Relaxed structures: P41212 Ti5Si4(001) on Fm-3m Rb2S(111)

3 cells of Ti5Si4(001) on 5 of Rb2S(111), with [110] along [1-21]; the film is strained by +0.1% and −3.7% in the plane and +1.0% along its normal. The learned potential PET-MAD placed the film on the substrate, for up to three pairs of terminations. DFT then relaxed up to 6 Å on each side of the interface, with the rest of the substrate held and the rest of the film rigid, and the same atoms of each slab alone.

The interface (50 Rb, 25 S, 48 Si and 60 Ti atoms), relaxed in r2SCAN+rVV10:
183
Lattice="0 9.4512 0 -13.6416 -4.7256 0 0 0 48" pbc="T T F"
Rb -10.913 -3.144 7.154
Rb -8.185 1.582 7.154
Rb -2.728 1.581 7.154
Rb -5.457 6.307 7.154
Rb 0 6.307 7.154
S -13.64 -1.562 8.319
S -8.183 -1.562 8.319
S -10.912 3.163 8.319
S -5.455 3.163 8.319
S -2.727 7.889 8.319
Rb -13.64 -4.721 9.477
Rb -10.912 0.004 9.477
Rb -5.455 0.004 9.477
Rb -8.183 4.73 9.477
Rb -2.727 4.73 9.477
Rb -8.185 -1.575 11.699
Rb -10.913 3.15 11.699
Rb -5.457 3.15 11.699
Rb 0 3.15 11.699
Rb -2.728 7.876 11.699
S -10.913 0 12.813
S -5.457 0 12.813
S 0 0 12.813
S -8.185 4.726 12.813
S -2.728 4.726 12.813
Rb -10.913 -3.15 13.927
Rb -8.185 1.575 13.927
Rb -2.728 1.575 13.927
Rb -5.457 6.301 13.927
Rb 0 6.301 13.927
Rb -10.913 0 16.155
Rb -5.457 0 16.155
Rb 0 0 16.155
Rb -8.185 4.726 16.155
Rb -2.728 4.726 16.155
S -10.913 -3.15 17.268
S -8.185 1.575 17.268
S -2.728 1.575 17.268
S -5.457 6.301 17.268
S 0 6.301 17.268
Rb -8.185 -1.575 18.382
Rb -10.913 3.15 18.382
Rb -5.457 3.15 18.382
Rb 0 3.15 18.382
Rb -2.728 7.876 18.382
Rb -10.913 -3.15 20.61
Rb -8.185 1.575 20.61
Rb -2.728 1.575 20.61
Rb -5.457 6.301 20.61
Rb 0 6.301 20.61
S -8.185 -1.575 21.724
S -10.913 3.15 21.724
S -5.457 3.15 21.724
S 0 3.15 21.724
S -2.728 7.876 21.724
Rb -8.18 4.738 22.22
Rb -11.015 -0.05 22.798
Rb -5.373 -0.112 22.942
Rb -0.134 0.06 22.953
Rb -2.545 4.839 23.132
Rb -8.324 -1.361 24.904
Rb -5.485 3.064 24.906
Rb -10.836 3.184 25.053
S -8.076 4.82 25.215
Rb -5.695 6.249 26.633
Rb -13.389 -1.793 26.72
S -6.06 0.025 26.651
S -2.681 4.726 26.692
S -10.347 -0.078 27.12
Rb -2.793 7.893 27.056
Rb -9.893 -3.248 27.204
Rb -8.15 2.434 27.207
S -13.319 4.591 27.334
Rb -3.46 1.672 27.44
Rb -13.079 1.418 27.513
Ti -6.929 -0.068 29.045
Ti -2.599 4.732 29.151
Ti -11.824 4.676 29.27
Ti -10.067 -0.051 29.572
Ti -0.857 -0.014 29.782
Si -10.284 2.73 29.783
Si -1.173 2.727 29.809
Si -5.678 7.334 29.756
Ti -5.504 4.662 29.942
Si -5.679 2.038 29.996
Si -1.133 6.769 30.138
Si -10.256 -2.685 30.219
Ti -12.572 -2.433 30.737
Ti -7.925 -2.429 30.748
Ti -7.995 2.295 30.702
Ti -3.449 7.007 30.715
Ti -12.501 2.349 30.893
Ti -3.407 2.332 30.856
Si -2.896 -0.051 31.332
Si -11.984 -0.048 31.331
Si -8.269 -0.044 31.361
Si -7.52 4.68 31.378
Si -3.667 4.71 31.515
Si -12.827 4.716 31.566
Ti -5.615 -0.055 31.69
Ti -10.195 4.687 31.792
Ti -1.058 4.698 31.77
Ti -10.17 1.604 32.235
Ti -5.629 6.322 32.244
Ti -1.089 1.626 32.271
Ti -10.16 -1.424 32.704
Ti -5.625 3.292 32.688
Ti -1.078 8.014 32.73
Si -12.887 -1.457 33.045
Si -8.354 3.252 33.048
Si -3.81 7.988 33.032
Si -7.455 -1.451 33.143
Si -12.012 3.279 33.247
Si -2.917 3.279 33.228
Ti -12.391 0.909 33.715
Ti -7.874 0.935 33.747
Ti -3.318 0.908 33.71
Ti -7.849 5.638 33.739
Ti -12.426 -3.766 33.834
Ti -3.321 5.681 33.82
Si -10.14 -3.369 34.414
Si -5.606 1.363 34.422
Si -1.042 6.072 34.418
Si -10.147 0.432 34.551
Si -1.071 0.437 34.563
Si -5.604 5.158 34.556
Ti -5.594 -1.469 34.947
Ti -10.141 3.257 34.947
Ti -1.046 3.257 34.947
Ti -11.726 -1.47 35.333
Ti -7.178 3.256 35.333
Ti -2.631 7.982 35.333
Ti -8.739 -1.46 35.716
Ti -13.286 3.266 35.716
Ti -4.192 3.266 35.716
Si -13.286 0.435 36.089
Si -4.191 0.435 36.089
Si -8.738 5.161 36.089
Si -13.296 -3.372 36.247
Si -8.749 1.353 36.247
Si -4.202 6.079 36.247
Ti -11.022 -3.764 36.85
Ti -6.475 0.961 36.85
Ti -1.927 5.687 36.85
Ti -11.053 0.933 36.895
Ti -1.959 0.933 36.895
Ti -6.506 5.658 36.895
Si -6.888 -1.437 37.473
Si -11.435 3.288 37.473
Si -2.341 3.288 37.473
Si -10.527 -1.451 37.602
Si -5.98 3.275 37.602
Si -1.433 8 37.602
Ti -13.266 -1.409 37.934
Ti -4.172 -1.409 37.934
Ti -8.719 3.317 37.934
Ti -13.269 1.622 38.39
Ti -4.174 1.622 38.39
Ti -8.722 6.348 38.39
Ti -8.718 -0.015 38.933
Ti -13.265 4.711 38.933
Ti -4.171 4.711 38.933
Si -11.369 0.006 39.247
Si -6.084 0.011 39.183
Si -2.274 0.007 39.247
Si -10.631 4.737 39.183
Si -6.822 4.732 39.247
Si -1.537 4.737 39.183
Ti -10.958 -2.383 39.935
Ti -6.411 2.343 39.935
Ti -11.035 2.365 39.872
Ti -1.941 2.365 39.872
Ti -6.488 7.09 39.872
Ti -1.864 7.068 39.935
Si -13.28 -2.581 40.505
Si -8.733 2.145 40.505
Si -4.186 6.87 40.505
Ti -13.293 -0.006 40.77
Ti -4.198 -0.006 40.77
Ti -8.746 4.72 40.77
Si -8.712 -2.135 40.871
Si -13.259 2.59 40.871
Si -4.165 2.59 40.871

The strained slab of P41212 Ti5Si4(001) alone (48 Si and 60 Ti atoms), relaxed in r2SCAN+rVV10:
108
Lattice="0 9.4512 0 -13.6416 -4.7256 0 0 0 25.6" pbc="T T F"
Ti -7.097 -0.051 7.002
Ti -11.645 4.675 7.002
Ti -2.55 4.675 7.002
Si -10.223 2.604 7.423
Si -1.129 2.604 7.423
Si -5.676 7.33 7.423
Ti -10.066 -0.068 7.589
Ti -0.972 -0.068 7.589
Ti -5.519 4.658 7.589
Si -10.191 -2.705 7.678
Si -5.643 2.02 7.678
Si -1.096 6.746 7.678
Ti -12.519 -2.458 8.397
Ti -7.972 2.268 8.397
Ti -3.425 6.994 8.397
Ti -7.928 -2.413 8.503
Ti -12.475 2.312 8.503
Ti -3.381 2.312 8.503
Si -12.037 -0.062 9.093
Si -2.943 -0.062 9.093
Si -7.49 4.664 9.093
Si -8.245 -0.036 9.222
Si -12.793 4.69 9.222
Si -3.698 4.69 9.222
Ti -5.622 -0.062 9.401
Ti -10.169 4.663 9.401
Ti -1.074 4.664 9.401
Ti -10.172 1.58 9.954
Ti -1.078 1.58 9.954
Ti -5.625 6.306 9.954
Ti -10.157 -1.45 10.413
Ti -5.609 3.276 10.413
Ti -1.062 8.002 10.413
Si -12.9 -1.497 10.749
Si -8.352 3.228 10.749
Si -3.805 7.954 10.749
Si -7.452 -1.479 10.914
Si -11.999 3.247 10.914
Si -2.905 3.247 10.914
Ti -12.397 0.882 11.444
Ti -3.303 0.882 11.444
Ti -7.85 5.608 11.444
Ti -12.41 -3.804 11.524
Ti -7.863 0.922 11.524
Ti -3.316 5.647 11.524
Si -10.137 -3.382 12.134
Si -5.589 1.343 12.134
Si -1.042 6.069 12.134
Si -10.15 0.413 12.268
Si -1.056 0.413 12.268
Si -5.603 5.138 12.268
Ti -5.59 -1.493 12.659
Ti -10.137 3.232 12.659
Ti -1.043 3.232 12.659
Ti -11.722 -1.494 13.045
Ti -7.175 3.232 13.045
Ti -2.628 7.957 13.045
Ti -8.736 -1.484 13.428
Ti -13.283 3.241 13.428
Ti -4.189 3.241 13.428
Si -13.282 0.411 13.801
Si -4.188 0.411 13.801
Si -8.735 5.137 13.801
Si -13.293 -3.397 13.959
Si -8.746 1.329 13.959
Si -4.199 6.055 13.959
Ti -11.018 -3.789 14.562
Ti -11.05 0.908 14.607
Ti -6.471 0.937 14.562
Ti -1.955 0.908 14.607
Ti -6.503 5.634 14.607
Ti -1.924 5.662 14.562
Si -6.885 -1.461 15.185
Si -11.432 3.264 15.185
Si -2.337 3.264 15.185
Si -10.524 -1.475 15.314
Si -5.977 3.25 15.314
Si -1.43 7.976 15.314
Ti -13.263 -1.433 15.646
Ti -4.169 -1.433 15.646
Ti -8.716 3.292 15.646
Ti -13.265 1.598 16.103
Ti -4.171 1.598 16.103
Ti -8.718 6.324 16.103
Ti -8.715 -0.039 16.646
Ti -13.262 4.687 16.646
Ti -4.168 4.687 16.646
Si -6.081 -0.013 16.895
Si -10.628 4.713 16.895
Si -1.534 4.713 16.895
Si -11.366 -0.018 16.959
Si -2.271 -0.018 16.959
Si -6.818 4.708 16.959
Ti -10.955 -2.407 17.648
Ti -11.032 2.34 17.585
Ti -6.408 2.318 17.648
Ti -1.938 2.34 17.585
Ti -1.861 7.044 17.648
Ti -6.485 7.066 17.585
Si -13.277 -2.606 18.217
Si -8.73 2.12 18.217
Si -4.182 6.846 18.217
Ti -13.289 -0.03 18.482
Ti -4.195 -0.03 18.482
Ti -8.742 4.695 18.482
Si -8.709 -2.16 18.583
Si -13.256 2.566 18.583
Si -4.161 2.566 18.583

The interface (50 Rb, 25 S, 48 Si and 60 Ti atoms), relaxed in r2SCAN+rVV10:
183
Lattice="0 9.4512 0 -13.6416 -4.7256 0 0 0 48" pbc="T T F"
Rb -10.913 -3.144 6.728
Rb -8.185 1.582 6.728
Rb -2.728 1.581 6.728
Rb -5.457 6.307 6.728
Rb 0 6.307 6.728
S -13.64 -1.562 7.893
S -8.183 -1.562 7.893
S -10.912 3.163 7.893
S -5.455 3.163 7.893
S -2.727 7.889 7.893
Rb -13.64 -4.721 9.051
Rb -10.912 0.004 9.051
Rb -5.455 0.004 9.051
Rb -8.183 4.73 9.051
Rb -2.727 4.73 9.051
Rb -8.185 -1.575 11.274
Rb -10.913 3.15 11.274
Rb -5.457 3.15 11.274
Rb 0 3.15 11.274
Rb -2.728 7.876 11.274
S -10.913 0 12.387
S -5.457 0 12.387
S 0 0 12.387
S -8.185 4.726 12.387
S -2.728 4.726 12.387
Rb -10.913 -3.15 13.501
Rb -8.185 1.575 13.501
Rb -2.728 1.575 13.501
Rb -5.457 6.301 13.501
Rb 0 6.301 13.501
Rb -10.913 0 15.729
Rb -5.457 0 15.729
Rb 0 0 15.729
Rb -8.185 4.726 15.729
Rb -2.728 4.726 15.729
S -10.913 -3.15 16.843
S -8.185 1.575 16.843
S -2.728 1.575 16.843
S -5.457 6.301 16.843
S 0 6.301 16.843
Rb -8.185 -1.575 17.957
Rb -10.913 3.15 17.957
Rb -5.457 3.15 17.957
Rb 0 3.15 17.957
Rb -2.728 7.876 17.957
Rb -10.913 -3.15 20.184
Rb -8.185 1.575 20.184
Rb -2.728 1.575 20.184
Rb -5.457 6.301 20.184
Rb 0 6.301 20.184
S -8.185 -1.575 21.298
S -10.913 3.15 21.298
S -5.457 3.15 21.298
S 0 3.15 21.298
S -2.728 7.876 21.298
Rb 0.001 0.016 22.234
Rb -10.816 -0.075 22.435
Rb -5.505 0.061 22.384
Rb -8.092 4.787 22.409
Rb -2.854 4.655 22.466
Rb -0.023 3.304 24.488
Rb -10.928 3.115 24.597
Rb -2.639 7.836 24.66
S -13.562 4.719 25.408
S -10.939 -0.012 25.671
S -2.767 4.672 25.705
Rb -8.021 -1.523 26.467
Rb -5.481 2.954 26.693
Rb -11.43 -2.967 26.982
Rb -1.919 1.76 27.105
Rb -0.026 6.752 27.194
S -4.591 -0.142 27.279
S -8.527 4.763 27.326
Rb -4.66 6.12 27.705
Rb -9.337 1.578 27.754
Ti -4.496 -0.244 29.596
Ti -8.905 4.52 29.62
Si -2.409 4.371 29.704
Si -7.108 -0.338 29.785
Si -11.557 4.331 29.758
Ti -13.515 -0.344 29.94
Si -11.017 -0.36 30.111
Si -1.95 -0.34 30.15
Si -6.442 4.393 30.23
Ti -11.236 -2.784 30.624
Ti -6.668 1.974 30.609
Ti -2.11 6.692 30.609
Ti -11.256 2.04 30.714
Ti -2.156 2.067 30.679
Ti -6.714 6.806 30.674
Si -8.96 2.525 31.342
Si -4.413 7.236 31.333
Si -13.529 -2.317 31.414
Si -4.434 1.587 31.444
Si -13.538 1.617 31.49
Si -8.991 6.322 31.458
Ti -13.53 4.357 31.732
Ti -4.39 4.364 31.715
Ti -9.001 -0.359 31.755
Ti -6.011 -0.347 32.209
Ti -10.549 4.372 32.222
Ti -1.453 4.367 32.222
Ti -12.173 -0.348 32.671
Ti -3.08 -0.336 32.678
Ti -7.619 4.399 32.687
Si -12.116 -3.221 33.008
Si -7.572 1.54 32.97
Si -3.025 6.262 32.967
Si -7.59 -2.239 33.104
Si -12.137 2.479 33.136
Si -3.041 2.479 33.099
Ti -9.858 2.064 33.742
Ti -5.315 6.79 33.742
Ti -9.883 -2.708 33.821
Ti -5.333 2.017 33.82
Ti -0.775 2.063 33.784
Ti -0.792 6.748 33.845
Si -10.243 -0.338 34.33
Si -1.148 -0.338 34.328
Si -5.689 4.387 34.329
Si -4.866 -0.346 34.509
Si -9.41 4.38 34.515
Si -0.317 4.383 34.518
Ti -7.565 -0.34 34.855
Ti -12.113 4.377 34.878
Ti -3.013 4.381 34.858
Ti -12.114 -1.993 35.293
Ti -7.567 2.733 35.293
Ti -3.02 7.459 35.293
Ti -12.096 1.081 35.704
Ti -3.001 1.081 35.704
Ti -7.548 5.807 35.704
Si -9.397 1.088 36.072
Si -0.303 1.089 36.072
Si -4.85 5.814 36.072
Si -5.703 1.083 36.242
Si -10.25 5.808 36.242
Si -1.156 5.808 36.242
Ti -9.893 -1.282 36.737
Ti -5.346 3.444 36.737
Ti -0.799 8.169 36.737
Ti -5.316 -1.318 36.81
Ti -9.863 3.407 36.81
Ti -0.769 3.407 36.81
Si -7.588 -1.724 37.44
Si -12.135 3.001 37.44
Si -3.041 3.001 37.44
Si -12.119 -0.772 37.583
Si -3.025 -0.772 37.583
Si -7.572 3.954 37.583
Ti -12.148 -3.627 37.942
Ti -7.601 1.098 37.942
Ti -3.053 5.824 37.942
Ti -10.568 1.108 38.364
Ti -1.474 1.108 38.364
Ti -6.021 5.833 38.364
Ti -13.519 1.127 38.824
Ti -4.425 1.127 38.824
Ti -8.972 5.853 38.824
Si -9.025 -0.86 39.087
Si -13.573 3.865 39.087
Si -4.478 3.865 39.087
Si -13.541 -1.724 39.182
Si -8.994 3.001 39.182
Si -4.447 7.727 39.182
Ti -6.712 -1.224 39.882
Ti -11.259 3.502 39.882
Ti -2.165 3.502 39.882
Ti -11.272 -1.17 39.978
Ti -6.725 3.556 39.978
Ti -2.177 8.282 39.978
Si -10.969 -3.564 40.512
Si -6.422 1.161 40.512
Si -1.875 5.887 40.512
Ti -13.528 -3.725 40.713
Ti -8.981 1 40.713
Ti -4.434 5.726 40.713
Si -11.594 1.193 40.824
Si -2.499 1.193 40.824
Si -7.047 5.918 40.824
Ti -9.032 -2.038 41.315
Ti -13.579 2.687 41.315
Ti -4.485 2.688 41.315

The strained slab of P41212 Ti5Si4(001) alone (48 Si and 60 Ti atoms), relaxed in r2SCAN+rVV10:
108
Lattice="0 9.4512 0 -13.6416 -4.7256 0 0 0 25.6" pbc="T T F"
Si -7.005 -0.321 6.961
Si -11.552 4.404 6.961
Si -2.458 4.404 6.961
Ti -13.541 -0.297 7.104
Ti -4.447 -0.297 7.104
Ti -8.994 4.428 7.104
Si -11.022 -0.309 7.356
Si -1.928 -0.309 7.356
Si -6.475 4.417 7.356
Ti -11.221 -2.729 7.814
Ti -6.674 1.997 7.814
Ti -2.127 6.722 7.814
Ti -11.256 2.098 7.87
Ti -2.162 2.098 7.87
Ti -6.709 6.824 7.87
Si -13.523 -2.274 8.627
Si -8.976 2.452 8.627
Si -4.429 7.177 8.627
Si -8.988 -3.083 8.705
Si -13.535 1.643 8.705
Si -4.44 1.643 8.705
Ti -8.955 -0.338 8.938
Ti -13.502 4.388 8.938
Ti -4.408 4.388 8.938
Ti -5.982 -0.334 9.446
Ti -10.53 4.391 9.446
Ti -1.435 4.391 9.446
Ti -12.171 -0.32 9.907
Ti -3.076 -0.319 9.907
Ti -7.624 4.406 9.907
Si -12.098 -3.182 10.221
Si -7.55 1.544 10.221
Si -3.003 6.27 10.221
Si -7.57 -2.221 10.335
Si -12.117 2.504 10.335
Si -3.022 2.504 10.335
Ti -9.849 2.083 11.007
Ti -0.754 2.083 11.007
Ti -5.301 6.808 11.007
Ti -9.864 -2.682 11.069
Ti -5.317 2.043 11.07
Ti -0.77 6.769 11.07
Si -10.23 -0.318 11.559
Si -1.136 -0.318 11.559
Si -5.683 4.407 11.559
Si -4.852 -0.324 11.751
Si -9.399 4.402 11.751
Si -0.305 4.402 11.751
Ti -7.547 -0.328 12.098
Ti -12.094 4.398 12.098
Ti -2.999 4.398 12.098
Ti -12.1 -1.974 12.53
Ti -7.552 2.751 12.53
Ti -3.005 7.477 12.53
Ti -12.081 1.099 12.941
Ti -2.986 1.099 12.941
Ti -7.534 5.825 12.941
Si -9.382 1.107 13.309
Si -0.288 1.107 13.309
Si -4.835 5.832 13.309
Si -5.688 1.101 13.48
Si -10.235 5.826 13.48
Si -1.141 5.826 13.48
Ti -9.878 -1.264 13.974
Ti -5.301 -1.3 14.047
Ti -9.848 3.426 14.047
Ti -0.754 3.426 14.047
Ti -5.331 3.462 13.974
Ti -0.784 8.188 13.974
Si -7.573 -1.706 14.677
Si -12.12 3.02 14.677
Si -3.026 3.02 14.677
Si -12.104 -0.753 14.82
Si -3.01 -0.753 14.82
Si -7.557 3.972 14.82
Ti -12.133 -3.609 15.179
Ti -7.586 1.117 15.179
Ti -3.039 5.842 15.179
Ti -10.553 1.126 15.601
Ti -1.459 1.126 15.601
Ti -6.006 5.852 15.601
Ti -13.504 1.145 16.061
Ti -4.41 1.145 16.061
Ti -8.957 5.871 16.061
Si -9.011 -0.842 16.325
Si -13.558 3.883 16.325
Si -4.463 3.884 16.325
Si -13.527 -1.706 16.419
Si -8.979 3.02 16.419
Si -4.432 7.745 16.419
Ti -6.697 -1.206 17.119
Ti -11.244 3.52 17.119
Ti -2.15 3.52 17.119
Ti -11.257 -1.151 17.215
Ti -6.71 3.574 17.215
Ti -2.163 8.3 17.215
Si -10.955 -3.546 17.749
Si -6.407 1.18 17.749
Si -1.86 5.905 17.749
Ti -13.514 -3.707 17.95
Ti -8.966 1.018 17.95
Ti -4.419 5.744 17.95
Si -11.579 1.211 18.061
Si -2.485 1.211 18.061
Si -7.032 5.937 18.061
Ti -9.017 -2.02 18.552
Ti -13.565 2.706 18.552
Ti -4.47 2.706 18.552

The interface (50 Rb, 25 S, 48 Si and 60 Ti atoms), relaxed in r2SCAN+rVV10:
183
Lattice="0 9.4512 0 -13.6416 -4.7256 0 0 0 48" pbc="T T F"
Rb -10.913 -3.144 7.311
Rb -8.185 1.582 7.311
Rb -2.728 1.581 7.311
Rb -5.457 6.307 7.311
Rb 0 6.307 7.311
S -13.64 -1.562 8.476
S -8.183 -1.562 8.476
S -10.912 3.163 8.476
S -5.455 3.163 8.476
S -2.727 7.889 8.476
Rb -13.64 -4.721 9.634
Rb -10.912 0.004 9.634
Rb -5.455 0.004 9.634
Rb -8.183 4.73 9.634
Rb -2.727 4.73 9.634
Rb -8.185 -1.575 11.857
Rb -10.913 3.15 11.857
Rb -5.457 3.15 11.857
Rb 0 3.15 11.857
Rb -2.728 7.876 11.857
S -10.913 0 12.971
S -5.457 0 12.971
S 0 0 12.971
S -8.185 4.726 12.971
S -2.728 4.726 12.971
Rb -10.913 -3.15 14.085
Rb -8.185 1.575 14.085
Rb -2.728 1.575 14.085
Rb -5.457 6.301 14.085
Rb 0 6.301 14.085
Rb -10.913 0 16.312
Rb -5.457 0 16.312
Rb 0 0 16.312
Rb -8.185 4.726 16.312
Rb -2.728 4.726 16.312
S -10.913 -3.15 17.426
S -8.185 1.575 17.426
S -2.728 1.575 17.426
S -5.457 6.301 17.426
S 0 6.301 17.426
Rb -8.185 -1.575 18.54
Rb -10.913 3.15 18.54
Rb -5.457 3.15 18.54
Rb 0 3.15 18.54
Rb -2.728 7.876 18.54
Rb -10.913 -3.15 20.768
Rb -8.185 1.575 20.768
Rb -2.728 1.575 20.768
Rb -5.457 6.301 20.768
Rb 0 6.301 20.768
S -8.185 -1.575 21.881
S -10.913 3.15 21.881
S -5.457 3.15 21.881
S 0 3.15 21.881
S -2.728 7.876 21.881
Rb -5.445 -0.005 22.406
Rb -2.698 4.721 22.791
Rb -10.944 0.031 22.95
Rb -13.596 4.701 23.092
Rb -8.249 4.72 23.102
Rb -5.472 3.132 24.974
Rb -2.594 7.981 25.228
Rb -8.263 -1.35 25.421
S -5.343 0.044 25.4
Rb -0.042 3.039 25.509
S -2.82 4.658 25.922
Rb -5.415 6.399 25.944
Rb -10.794 2.974 25.962
S -7.952 4.773 26.78
S -0.017 9.311 26.836
Rb -3.065 1.783 27.162
S -10.866 -0.05 27.285
Rb -0.452 6.176 27.328
Rb -10.853 -3.244 27.389
Rb -7.121 1.493 27.392
Si -4.694 7.375 28.924
Si -9.582 2.796 28.999
Si -0.215 2.78 28.96
Ti -0.256 0.047 29.319
Ti -7.717 4.697 29.32
Ti -9.526 0.062 29.466
Ti -4.625 4.824 29.514
Ti -12.134 -0.072 29.564
Ti -3.219 -0.084 29.725
Si -6.163 2.877 30.237
Si -1.684 7.521 30.31
Si -10.752 -1.948 30.438
Ti -6.092 -0.233 30.358
Si -1.732 1.861 30.445
Ti -1.577 4.545 30.372
Ti -10.693 4.606 30.39
Si -6.263 6.552 30.458
Si -10.835 1.913 30.723
Ti -8.505 -2.442 31.19
Ti -13.131 2.266 31.223
Ti -8.417 2.334 31.218
Ti -3.982 2.286 31.217
Ti -13.033 -2.428 31.321
Ti -3.947 7.031 31.358
Si -8.137 -0.039 31.778
Si -12.718 4.659 31.79
Si -8.79 4.697 31.919
Si -3.549 4.666 31.858
Si -13.364 -0.048 31.962
Si -4.304 -0.027 32.012
Ti -1.672 -0.015 32.343
Ti -6.177 4.702 32.341
Ti -10.747 -0.036 32.383
Ti -10.755 -3.169 32.731
Ti -6.218 1.585 32.696
Ti -1.661 6.299 32.728
Ti -6.221 -1.468 33.149
Ti -10.743 3.269 33.148
Ti -1.654 3.265 33.171
Si -8.926 -1.499 33.528
Si -13.488 3.232 33.538
Si -4.392 3.227 33.543
Si -12.595 -1.48 33.715
Si -8.035 3.248 33.667
Si -3.498 7.977 33.723
Ti -12.991 -3.839 34.206
Ti -8.434 0.887 34.206
Ti -3.89 5.614 34.224
Ti -13.004 0.919 34.283
Ti -3.909 0.925 34.299
Ti -8.45 5.635 34.271
Si -10.726 1.341 34.908
Si -1.631 1.341 34.908
Si -6.178 6.067 34.908
Si -6.199 0.41 35.055
Si -10.746 5.136 35.055
Si -1.652 5.136 35.055
Ti -10.72 -1.493 35.434
Ti -6.173 3.233 35.434
Ti -1.625 7.958 35.434
Ti -7.752 -1.49 35.81
Ti -12.299 3.236 35.81
Ti -3.204 3.236 35.81
Ti -4.774 -1.49 36.199
Ti -9.322 3.236 36.199
Ti -0.227 3.236 36.199
Si -9.31 0.427 36.565
Si -0.215 0.427 36.565
Si -4.763 5.153 36.565
Si -4.772 1.305 36.719
Si -9.319 6.031 36.719
Si -0.225 6.031 36.719
Ti -11.635 -3.82 37.414
Ti -11.583 0.937 37.361
Ti -7.088 0.905 37.414
Ti -2.489 0.937 37.361
Ti -2.541 5.631 37.414
Ti -7.036 5.663 37.361
Si -12.014 -1.45 37.978
Si -7.467 3.275 37.978
Si -2.92 8.001 37.978
Si -6.57 -1.461 38.109
Si -11.117 3.265 38.109
Si -2.022 3.265 38.109
Ti -9.303 -1.441 38.33
Ti -4.755 3.284 38.33
Ti -0.208 8.01 38.33
Ti -9.295 1.635 38.893
Ti -0.201 1.635 38.893
Ti -4.748 6.36 38.893
Ti -4.737 0.044 39.211
Ti -9.284 4.769 39.211
Ti -0.19 4.769 39.211
Si -11.08 -0.076 39.748
Si -1.986 -0.076 39.748
Si -6.533 4.65 39.748
Si -7.545 -0.089 39.83
Si -12.092 4.637 39.83
Si -2.998 4.637 39.83
Ti -11.656 -2.438 40.339
Ti -7.109 2.287 40.339
Ti -2.562 7.013 40.339
Ti -11.465 2.267 40.405
Ti -2.37 2.267 40.405
Ti -6.918 6.993 40.405
Si -9.29 -2.537 40.718
Si -4.743 2.188 40.718
Si -0.196 6.914 40.718

The strained slab of P41212 Ti5Si4(001) alone (48 Si and 60 Ti atoms), relaxed in r2SCAN+rVV10:
108
Lattice="0 9.4512 0 -13.6416 -4.7256 0 0 0 25.6" pbc="T T F"
Si -9.315 2.56 6.894
Si -0.212 2.56 6.895
Si -4.762 7.285 6.895
Ti -12.305 -0.065 7.648
Ti -3.211 -0.067 7.647
Ti -9.328 0.023 7.598
Ti -0.233 0.022 7.598
Ti -7.758 4.657 7.647
Ti -4.779 4.748 7.597
Si -10.773 -1.969 8.273
Ti -6.085 -0.213 8.338
Si -6.224 2.756 8.272
Ti -10.633 4.513 8.338
Ti -1.538 4.512 8.338
Si -1.678 7.482 8.273
Si -10.82 1.868 8.574
Si -1.726 1.867 8.567
Si -6.273 6.592 8.568
Ti -8.55 -2.46 9.233
Ti -13.098 2.265 9.234
Ti -4.002 2.265 9.234
Ti -13.02 -2.439 9.339
Ti -8.471 2.287 9.337
Ti -3.925 7.012 9.338
Si -8.084 -0.079 9.851
Si -12.631 4.647 9.851
Si -3.537 4.647 9.851
Si -13.372 -0.055 9.989
Si -4.278 -0.055 9.989
Si -8.825 4.67 9.989
Ti -10.736 -0.053 10.345
Ti -1.642 -0.052 10.344
Ti -6.189 4.673 10.344
Ti -10.751 -3.171 10.73
Ti -6.204 1.554 10.73
Ti -1.657 6.28 10.73
Ti -6.198 -1.498 11.174
Ti -10.745 3.228 11.174
Ti -1.651 3.228 11.174
Si -8.93 -1.517 11.558
Si -13.477 3.208 11.558
Si -4.383 3.208 11.558
Si -12.58 -1.499 11.723
Si -8.033 3.227 11.722
Si -3.486 7.953 11.723
Ti -12.974 -3.862 12.236
Ti -8.427 0.864 12.236
Ti -3.88 5.59 12.236
Ti -12.992 0.896 12.305
Ti -3.898 0.896 12.304
Ti -8.445 5.621 12.304
Si -10.716 1.313 12.929
Si -1.622 1.313 12.929
Si -6.169 6.038 12.929
Si -6.19 0.382 13.075
Si -10.737 5.107 13.075
Si -1.643 5.107 13.075
Ti -10.711 -1.522 13.454
Ti -6.164 3.204 13.454
Ti -1.617 7.93 13.454
Ti -7.742 -1.518 13.83
Ti -12.29 3.207 13.83
Ti -3.195 3.207 13.83
Ti -4.766 -1.518 14.22
Ti -9.313 3.207 14.22
Ti -0.218 3.207 14.22
Si -9.301 0.399 14.585
Si -0.206 0.399 14.585
Si -4.754 5.124 14.585
Si -4.763 1.276 14.74
Si -9.31 6.002 14.74
Si -0.215 6.002 14.74
Ti -11.626 -3.849 15.434
Ti -11.574 0.909 15.381
Ti -7.079 0.877 15.434
Ti -2.48 0.909 15.381
Ti -7.027 5.634 15.381
Ti -2.532 5.602 15.434
Si -12.005 -1.479 15.999
Si -7.458 3.247 15.999
Si -2.911 7.972 15.999
Si -6.561 -1.49 16.129
Si -11.108 3.236 16.129
Si -2.014 3.236 16.129
Ti -9.294 -1.47 16.351
Ti -4.747 3.256 16.351
Ti -0.199 7.981 16.351
Ti -9.286 1.606 16.913
Ti -0.192 1.606 16.913
Ti -4.739 6.332 16.913
Ti -4.728 0.015 17.232
Ti -9.275 4.741 17.232
Ti -0.18 4.741 17.232
Si -11.071 -0.105 17.768
Si -1.977 -0.105 17.768
Si -6.524 4.621 17.768
Si -7.536 -0.117 17.85
Si -12.083 4.608 17.85
Si -2.989 4.608 17.85
Ti -11.647 -2.467 18.359
Ti -11.456 2.238 18.426
Ti -2.361 2.238 18.426
Ti -7.1 2.259 18.359
Ti -6.909 6.964 18.426
Ti -2.553 6.984 18.359
Si -9.281 -2.566 18.738
Si -4.734 2.16 18.738
Si -0.187 6.885 18.738
